Relaxed structures: P42/nmc HfO2(001) on P4mm BaTiO3(100)

5 cells of HfO2(001) on 4 of BaTiO3(100), with [2-10] along [010]; the film is strained by +1.3% and −0.2% in the plane and −0.1% along its normal. The learned potential PET-MAD placed the film on the substrate, for up to three pairs of terminations. DFT then relaxed up to 6 Å on each side of the interface, with the rest of the substrate held and the rest of the film rigid, and the same atoms of each slab alone.

The strained slab of P42/nmc HfO2(001) alone (35 Hf and 70 O atoms), relaxed in r2SCAN+rVV10:
105
Lattice="7.9523 0 0 0 8.0758 0 0 0 30.72" pbc="T T F"
O 7.685 0.234 6.63
O 2.915 1.849 6.629
O 6.095 3.465 6.628
O 1.323 5.08 6.628
O 4.505 6.694 6.629
Hf 1.314 1.037 7.568
Hf 4.495 2.652 7.567
Hf 7.676 4.268 7.566
Hf 2.904 5.882 7.567
Hf 6.085 7.497 7.567
O 5.33 1.057 8.482
O 0.56 2.674 8.482
O 3.739 4.287 8.482
O 6.922 5.903 8.483
O 2.15 7.518 8.482
O 7.738 0.262 9.225
O 2.964 1.875 9.225
O 6.145 3.49 9.224
O 1.376 5.107 9.224
O 4.556 6.72 9.224
Hf 3.749 0.257 10.18
Hf 6.931 1.873 10.181
Hf 2.159 3.488 10.18
Hf 5.34 5.103 10.181
Hf 0.569 6.718 10.18
O 5.349 1.044 11.179
O 0.577 2.659 11.179
O 3.758 4.274 11.179
O 6.939 5.89 11.179
O 2.167 7.505 11.179
O 7.733 0.236 11.779
O 2.963 1.85 11.779
O 6.143 3.466 11.779
O 1.371 5.081 11.779
O 4.553 6.696 11.779
Hf 1.359 1.069 12.79
Hf 4.539 2.685 12.79
Hf 7.72 4.3 12.79
Hf 2.949 5.915 12.79
Hf 6.13 7.53 12.79
O 5.336 1.07 13.816
O 0.565 2.685 13.816
O 3.746 4.3 13.816
O 6.927 5.915 13.816
O 2.155 7.531 13.816
O 7.722 0.261 14.332
O 2.951 1.876 14.332
O 6.132 3.492 14.332
O 1.361 5.107 14.332
O 4.542 6.722 14.332
Hf 3.745 0.261 15.358
Hf 6.926 1.876 15.358
Hf 2.155 3.492 15.358
Hf 5.335 5.107 15.358
Hf 0.564 6.722 15.358
O 5.337 1.068 16.395
O 0.565 2.683 16.395
O 3.746 4.298 16.395
O 6.927 5.913 16.395
O 2.156 7.528 16.395
O 7.722 0.26 16.903
O 2.95 1.875 16.903
O 6.131 3.49 16.903
O 1.36 5.106 16.903
O 4.541 6.721 16.903
Hf 1.359 1.069 17.939
Hf 4.539 2.685 17.939
Hf 7.72 4.3 17.939
Hf 2.949 5.915 17.939
Hf 6.13 7.53 17.939
O 5.342 1.073 18.938
O 0.571 2.688 18.938
O 3.752 4.303 18.938
O 6.933 5.918 18.938
O 2.161 7.533 18.938
O 7.724 0.261 19.552
O 2.952 1.876 19.552
O 6.133 3.491 19.552
O 1.362 5.106 19.552
O 4.543 6.721 19.552
Hf 3.729 0.253 20.536
Hf 6.909 1.868 20.536
Hf 2.138 3.483 20.536
Hf 5.319 5.098 20.536
Hf 0.547 6.713 20.536
O 5.328 1.05 21.506
O 0.556 2.665 21.506
O 3.737 4.28 21.506
O 6.918 5.896 21.506
O 2.147 7.511 21.506
O 7.713 0.24 22.251
O 2.942 1.855 22.251
O 6.123 3.47 22.251
O 1.351 5.085 22.251
O 4.532 6.701 22.251
Hf 1.349 1.05 23.181
Hf 4.53 2.665 23.181
Hf 7.711 4.28 23.181
Hf 2.939 5.895 23.181
Hf 6.12 7.511 23.181
O 5.325 1.049 24.107
O 0.553 2.664 24.107
O 3.734 4.279 24.107
O 6.915 5.895 24.107
O 2.144 7.51 24.107

The interface (20 Ba, 35 Hf, 130 O and 20 Ti atoms), relaxed in r2SCAN+rVV10:
205
Lattice="7.9523 0 0 0 8.0758 0 0 0 51.2" pbc="T T F"
O 0.096 1.929 6.514
O 4.073 1.929 6.514
O 2.035 3.887 6.536
O 6.011 3.887 6.536
O 0.096 5.967 6.514
O 4.073 5.967 6.514
O 2.035 7.925 6.536
O 6.011 7.925 6.536
Ti 1.912 2.096 6.647
Ti 5.888 2.096 6.647
Ti 1.912 6.134 6.647
Ti 5.888 6.134 6.647
Ba 3.957 0.009 8.447
Ba 7.934 0.009 8.447
Ba 3.957 4.047 8.447
Ba 7.934 4.047 8.447
O 2.011 1.966 8.527
O 5.987 1.966 8.527
O 2.011 6.004 8.527
O 5.987 6.004 8.527
O 0.048 1.962 10.514
O 4.024 1.962 10.514
Ti 1.919 2.101 10.532
Ti 5.895 2.101 10.532
O 2.007 3.935 10.517
O 5.984 3.935 10.517
O 0.048 6 10.514
O 4.024 6 10.514
Ti 1.919 6.139 10.532
Ti 5.895 6.139 10.532
O 2.007 7.973 10.517
O 5.984 7.973 10.517
Ba 0 0.013 12.5
Ba 3.976 0.013 12.5
O 1.988 1.974 12.5
O 5.964 1.974 12.5
Ba 0 4.051 12.5
Ba 3.976 4.051 12.5
O 1.988 6.012 12.5
O 5.964 6.012 12.5
O 0 1.974 14.488
O 3.976 1.974 14.488
Ti 1.988 2.087 14.488
Ti 5.964 2.087 14.488
O 1.988 3.953 14.488
O 5.964 3.953 14.488
O 0 6.012 14.488
O 3.976 6.012 14.488
Ti 1.988 6.125 14.488
Ti 5.964 6.125 14.488
O 1.988 7.991 14.488
O 5.964 7.991 14.488
Ba 0 0.013 16.476
Ba 3.976 0.013 16.476
O 1.988 1.974 16.476
O 5.964 1.974 16.476
Ba 0 4.051 16.476
Ba 3.976 4.051 16.476
O 1.988 6.012 16.476
O 5.964 6.012 16.476
O 0 1.974 18.464
O 3.976 1.974 18.464
Ti 1.988 2.087 18.464
Ti 5.964 2.087 18.464
O 1.988 3.953 18.464
O 5.964 3.953 18.464
O 0 6.012 18.464
O 3.976 6.012 18.464
Ti 1.988 6.125 18.464
Ti 5.964 6.125 18.464
O 1.988 7.991 18.464
O 5.964 7.991 18.464
Ba 0 0.012 20.431
Ba 3.977 0.014 20.429
O 1.978 1.977 20.433
O 5.953 1.978 20.433
Ba 0.003 4.046 20.432
Ba 3.979 4.044 20.433
O 1.998 6.008 20.445
O 5.979 6.011 20.439
O 1.989 8.002 22.449
O 3.951 1.998 22.459
O 7.925 1.99 22.453
Ti 2.005 2.068 22.49
Ti 5.99 2.067 22.489
O 1.984 3.976 22.49
O 5.97 3.98 22.479
O 0.03 6.012 22.479
O 4.004 6.015 22.456
Ti 1.979 6.111 22.484
Ti 5.95 6.107 22.484
O 5.97 8.01 22.453
Ba 3.965 0.005 24.324
Ba 4.014 4.05 24.343
Ba 0.024 4.072 24.345
Ba 7.927 0.007 24.352
O 1.925 1.935 24.364
O 5.928 1.966 24.375
O 2.062 6.037 24.407
O 5.998 6.033 24.387
O 0.786 5.733 27.148
O 7.346 0.869 27.179
O 2.53 2.639 27.199
O 5.635 4.146 27.151
O 4.064 7.43 27.171
Hf 2.412 6.548 28.006
Hf 5.678 0.121 28.107
Hf 0.948 1.751 28.102
Hf 7.189 4.947 28.13
Hf 4.092 3.368 28.175
O 1.778 0.126 28.973
O 4.96 1.762 29.035
O 0.124 3.358 29.022
O 3.31 5.046 29.011
O 6.484 6.599 29.041
O 0.928 5.789 29.742
O 7.332 0.934 29.768
O 2.533 2.559 29.773
O 5.684 4.171 29.771
O 4.192 7.453 29.775
Hf 3.256 0.909 30.72
Hf 6.437 2.518 30.717
Hf 1.65 4.163 30.713
Hf 4.83 5.795 30.712
Hf 0.063 7.367 30.718
O 4.904 1.607 31.716
O 0.137 3.228 31.708
O 3.309 4.842 31.703
O 6.489 6.455 31.721
O 1.721 8.063 31.697
O 7.282 0.795 32.324
O 2.517 2.396 32.332
O 5.702 4.009 32.331
O 0.922 5.638 32.316
O 4.099 7.25 32.325
Hf 5.632 0.105 33.329
Hf 0.861 1.72 33.329
Hf 4.042 3.336 33.329
Hf 7.223 4.951 33.329
Hf 2.451 6.566 33.329
O 1.657 0.106 34.355
O 4.838 1.721 34.355
O 0.067 3.336 34.355
O 3.248 4.951 34.355
O 6.429 6.566 34.355
O 7.225 0.912 34.871
O 2.453 2.527 34.871
O 5.634 4.143 34.871
O 0.863 5.758 34.871
O 4.044 7.373 34.871
Hf 3.247 0.912 35.897
Hf 6.428 2.527 35.897
Hf 1.657 4.142 35.897
Hf 4.838 5.758 35.897
Hf 0.066 7.373 35.897
O 1.658 0.104 36.934
O 4.839 1.719 36.934
O 0.067 3.334 36.934
O 3.248 4.949 36.934
O 6.429 6.564 36.934
O 7.224 0.911 37.442
O 2.453 2.526 37.442
O 5.634 4.141 37.442
O 0.862 5.756 37.442
O 4.043 7.372 37.442
Hf 5.632 0.105 38.478
Hf 0.861 1.72 38.478
Hf 4.042 3.336 38.478
Hf 7.223 4.951 38.478
Hf 2.451 6.566 38.478
O 1.663 0.108 39.477
O 4.845 1.724 39.477
O 0.073 3.339 39.477
O 3.254 4.954 39.477
O 6.435 6.569 39.477
O 7.226 0.912 40.091
O 2.455 2.527 40.091
O 5.636 4.142 40.091
O 0.864 5.757 40.091
O 4.045 7.372 40.091
Hf 3.231 0.904 41.075
Hf 6.412 2.519 41.075
Hf 1.64 4.134 41.075
Hf 4.821 5.749 41.075
Hf 0.05 7.364 41.075
O 1.649 0.086 42.045
O 4.83 1.701 42.045
O 0.058 3.316 42.045
O 3.239 4.931 42.045
O 6.42 6.546 42.045
O 7.216 0.891 42.79
O 2.444 2.506 42.79
O 5.625 4.121 42.79
O 0.854 5.736 42.79
O 4.035 7.351 42.79
Hf 5.623 0.086 43.72
Hf 0.851 1.701 43.72
Hf 4.032 3.316 43.72
Hf 7.213 4.931 43.72
Hf 2.442 6.546 43.72
O 1.646 0.085 44.646
O 4.827 1.7 44.646
O 0.056 3.315 44.646
O 3.237 4.93 44.646
O 6.418 6.545 44.646
